Relaxed crystal structures

ScNb2C3 (Pnma), relaxed in r2SCAN:
{"group": "Pnma", "cell": {"a": 6.381, "b": 4.516, "c": 9.573}, "sites": [["Sc", "4c", 0.1256, 0.25, 0.0811], ["Nb", "4c", 0.122, 0.25, 0.751], ["Nb", "4c", 0.1259, 0.25, 0.4162], ["C", "4c", 0.3672, 0.25, 0.5874], ["C", "4c", 0.3763, 0.25, 0.2502], ["C", "4c", 0.3782, 0.25, 0.915]]}

ScNiBC (P4/nmm), relaxed in r2SCAN:
{"group": "P4/nmm", "origin": 2, "cell": {"a": 3.372, "c": 7.474}, "sites": [["Sc", "2c", 0.25, 0.25, 0.3481], ["Ni", "2a", 0.75, 0.25, 0], ["B", "2c", 0.25, 0.25, 0.8441], ["C", "2c", 0.25, 0.25, 0.6455]]}

ScPdBC (P4/nmm), relaxed in r2SCAN:
{"group": "P4/nmm", "origin": 2, "cell": {"a": 3.605, "c": 7.619}, "sites": [["Sc", "2c", 0.25, 0.25, 0.3556], ["Pd", "2a", 0.75, 0.25, 0], ["B", "2c", 0.25, 0.25, 0.8313], ["C", "2c", 0.25, 0.25, 0.6388]]}

ScNiBC (P4/nmm), relaxed in PBEsol:
{"group": "P4/nmm", "origin": 2, "cell": {"a": 3.351, "c": 7.424}, "sites": [["Sc", "2c", 0.25, 0.25, 0.3466], ["Ni", "2a", 0.75, 0.25, 0], ["B", "2c", 0.25, 0.25, 0.8437], ["C", "2c", 0.25, 0.25, 0.6433]]}
